Relaxed structures: P-4m2 AlGaAs2(112) [zincblende (110)] on R-3m RbLaO2(10-14)

2 cells of AlGaAs2(112) on 3 of RbLaO2(10-14), with [11-1] along [20-2-1]; the film is strained by −1.2% and −2.8% in the plane and +1.1% along its normal. The learned potential PET-MAD placed the film on the substrate, for up to three pairs of terminations. DFT then relaxed up to 6 Å on each side of the interface, with the rest of the substrate held and the rest of the film rigid, and the same atoms of each slab alone.

The interface (22 Al, 44 As, 22 Ga, 21 La, 42 O and 21 Rb atoms), relaxed in r2SCAN+rVV10:
172
Lattice="0 7.7844 0 -11.1671 0 0 0 0 53.76" pbc="T T F"
Rb -11.164 4.903 6.854
Rb -7.441 4.903 6.854
Rb -3.719 4.903 6.854
O -9.307 7.276 7.056
O -5.585 7.276 7.056
O -1.862 7.276 7.056
La -7.446 0.943 7.172
La -3.724 0.943 7.172
La -0.002 0.943 7.172
O -9.306 2.611 7.354
O -5.584 2.611 7.354
O -1.861 2.611 7.354
O -11.164 1.218 9.496
O -7.442 1.218 9.496
O -3.72 1.218 9.496
La -9.309 2.841 9.723
La -5.586 2.841 9.723
La -1.864 2.841 9.723
Rb -9.303 6.656 9.791
Rb -5.58 6.656 9.791
Rb -1.858 6.656 9.791
O -7.444 4.396 10.001
O -3.722 4.396 10.001
O 0 4.396 10.001
O -9.306 2.97 12.214
O -5.583 2.97 12.214
O -1.861 2.97 12.214
Rb -7.445 0.664 12.452
Rb -3.722 0.664 12.452
Rb 0 0.664 12.452
La -7.445 4.557 12.452
La -3.722 4.557 12.452
La 0 4.557 12.452
O -9.306 6.144 12.69
O -5.583 6.144 12.69
O -1.861 6.144 12.69
O -7.445 4.75 14.902
O -3.722 4.75 14.902
O 0 4.75 14.902
Rb -9.306 2.445 15.139
Rb -5.583 2.445 15.139
Rb -1.861 2.445 15.139
La -9.306 6.337 15.139
La -5.583 6.337 15.139
La -1.861 6.337 15.139
O -7.445 0.139 15.377
O -3.722 0.139 15.377
O 0 0.139 15.377
O -9.306 6.53 17.589
O -5.583 6.53 17.589
O -1.861 6.53 17.589
La -7.445 0.332 17.827
La -3.722 0.332 17.827
La 0 0.332 17.827
Rb -7.445 4.224 17.827
Rb -3.722 4.224 17.827
Rb 0 4.224 17.827
O -9.306 1.919 18.065
O -5.583 1.919 18.065
O -1.861 1.919 18.065
O -7.456 0.527 20.272
O -3.702 0.492 20.278
O -0.006 0.505 20.277
La -9.301 2.091 20.504
Rb -9.272 5.982 20.473
Rb -5.579 5.982 20.51
Rb -1.886 6.021 20.487
La -5.575 2.055 20.552
La -1.874 2.104 20.564
O -7.435 3.662 20.796
O -0.03 3.724 20.833
O -3.697 3.708 20.899
O -5.576 2.24 22.915
O -9.339 2.288 22.89
O -1.854 2.31 22.925
La -7.436 3.911 23.144
O -9.316 5.324 23.139
O -5.557 5.304 23.14
Rb -11.092 0.021 23.192
La -11.066 3.808 23.211
La -3.827 3.775 23.297
Rb -7.515 7.756 23.428
Rb -3.729 7.715 23.543
O -2.03 5.237 24.46
Al -1.463 5.317 26.101
As -5.652 3.377 26.272
As -11.068 7.21 26.343
As -5.623 7.305 26.324
As -11.104 3.395 26.372
Ga -1.095 1.399 26.89
Ga -6.827 1.44 27.048
Al -6.802 5.35 26.998
As -2.849 5.323 28.285
Al -4.353 3.436 28.407
As -2.949 1.445 28.463
Al -9.997 3.408 28.495
Ga -4.326 7.226 28.452
Ga -10.018 7.254 28.51
As -8.59 1.439 28.633
As -8.549 5.335 28.61
Al -1.604 1.444 30.529
As -5.681 3.377 30.493
As -0.167 3.387 30.536
Ga -1.628 5.322 30.452
As -5.688 7.275 30.508
As -0.184 7.27 30.547
Al -7.127 1.435 30.579
Ga -7.115 5.324 30.587
As -8.529 1.427 32.556
As -2.945 1.427 32.556
Ga -9.952 3.378 32.555
Ga -4.369 3.378 32.555
As -8.526 5.329 32.555
As -2.942 5.329 32.555
Al -9.957 7.268 32.557
Al -4.373 7.268 32.557
Ga -7.161 1.439 34.578
Ga -1.577 1.439 34.578
As -5.734 3.39 34.579
As -0.15 3.39 34.579
Al -7.165 5.329 34.58
Al -1.581 5.329 34.58
As -5.737 7.272 34.58
As -0.153 7.272 34.58
As -8.526 1.451 36.602
As -2.942 1.451 36.602
Al -9.957 3.39 36.604
Al -4.373 3.39 36.604
As -8.529 5.333 36.604
As -2.945 5.333 36.604
Ga -9.952 7.285 36.602
Ga -4.369 7.285 36.602
Al -7.165 1.452 38.628
Al -1.581 1.452 38.628
As -5.737 3.394 38.628
As -0.153 3.394 38.628
Ga -7.161 5.346 38.626
Ga -1.577 5.346 38.626
As -5.734 7.297 38.626
As -0.15 7.297 38.626
Ga -9.952 3.407 40.65
Ga -4.369 3.407 40.65
As -8.526 5.358 40.65
As -2.942 5.358 40.65
As -8.529 1.456 40.651
As -2.945 1.456 40.651
Al -9.957 7.297 40.652
Al -4.373 7.297 40.652
Ga -7.138 1.457 42.65
Ga -1.555 1.457 42.65
Al -7.152 5.34 42.649
Al -1.568 5.34 42.649
As -5.702 3.407 42.699
As -0.118 3.407 42.699
As -5.713 7.282 42.687
As -0.129 7.282 42.687
As -8.529 1.454 44.669
As -2.945 1.454 44.669
As -8.54 5.332 44.658
As -2.956 5.332 44.658
Al -9.975 3.385 44.803
Al -4.392 3.385 44.803
Ga -9.966 7.293 44.78
Ga -4.383 7.293 44.78
Al -6.737 1.437 46.277
Al -1.153 1.437 46.277
Ga -6.741 5.349 46.256
Ga -1.158 5.349 46.256
As -11.139 3.398 46.963
As -5.555 3.398 46.963
As -11.11 7.278 46.969
As -5.527 7.278 46.969

The strained slab of P-4m2 AlGaAs2(112) [zincblende (110)] alone (22 Al, 44 As and 22 Ga atoms), relaxed in r2SCAN+rVV10:
88
Lattice="0 7.7844 0 -11.1671 0 0 0 0 34.56" pbc="T T F"
As -11.131 3.372 6.902
As -5.548 3.372 6.902
As -11.107 7.268 6.9
As -5.524 7.269 6.9
Ga -6.738 1.419 7.608
Ga -1.154 1.418 7.608
Al -6.734 5.327 7.606
Al -1.151 5.327 7.606
Al -9.977 3.377 9.073
Al -4.393 3.377 9.073
Ga -9.966 7.261 9.095
Ga -4.383 7.261 9.095
As -8.532 1.431 9.212
As -2.949 1.431 9.212
As -8.524 5.314 9.21
As -2.941 5.314 9.21
Al -7.151 1.426 11.232
Al -1.567 1.426 11.232
As -5.698 3.362 11.177
As -0.114 3.362 11.177
Ga -7.136 5.312 11.234
Ga -1.553 5.312 11.234
As -5.707 7.268 11.185
As -0.123 7.268 11.185
As -8.524 1.411 13.233
As -2.94 1.411 13.233
Ga -9.947 3.362 13.231
Ga -4.364 3.362 13.231
As -8.521 5.314 13.232
As -2.937 5.314 13.232
Al -9.951 7.253 13.233
Al -4.368 7.253 13.233
Ga -7.155 1.423 15.255
Ga -1.572 1.423 15.255
As -5.729 3.375 15.255
As -0.145 3.375 15.255
Al -7.16 5.314 15.257
Al -1.576 5.314 15.257
As -5.732 7.257 15.257
As -0.148 7.257 15.257
As -8.521 1.436 17.279
As -2.937 1.436 17.279
Al -9.951 3.375 17.281
Al -4.368 3.375 17.281
As -8.524 5.318 17.28
As -2.94 5.318 17.28
Ga -9.947 7.269 17.279
Ga -4.364 7.269 17.279
Al -7.16 1.436 19.304
Al -1.576 1.436 19.304
As -5.732 3.379 19.304
As -0.148 3.379 19.304
Ga -7.155 5.33 19.302
Ga -1.572 5.33 19.302
As -5.729 7.281 19.303
As -0.145 7.281 19.303
As -8.524 1.44 21.328
As -2.94 1.44 21.328
Ga -9.947 3.391 21.326
Ga -4.364 3.391 21.326
As -8.521 5.342 21.326
As -2.937 5.342 21.326
Al -9.951 7.281 21.328
Al -4.368 7.281 21.328
Ga -7.133 1.442 23.326
Ga -1.55 1.442 23.326
Al -7.147 5.324 23.326
Al -1.563 5.324 23.326
As -5.696 3.392 23.376
As -0.113 3.392 23.376
As -5.708 7.267 23.363
As -0.124 7.267 23.363
As -8.523 1.439 25.346
As -2.94 1.439 25.346
As -8.534 5.317 25.334
As -2.951 5.317 25.334
Al -9.97 3.37 25.48
Al -4.386 3.37 25.48
Ga -9.961 7.278 25.457
Ga -4.377 7.278 25.457
Ga -6.736 5.334 26.932
Ga -1.152 5.334 26.932
Al -6.731 1.421 26.954
Al -1.148 1.421 26.954
As -11.133 3.383 27.639
As -5.55 3.383 27.639
As -11.105 7.262 27.645
As -5.522 7.262 27.645
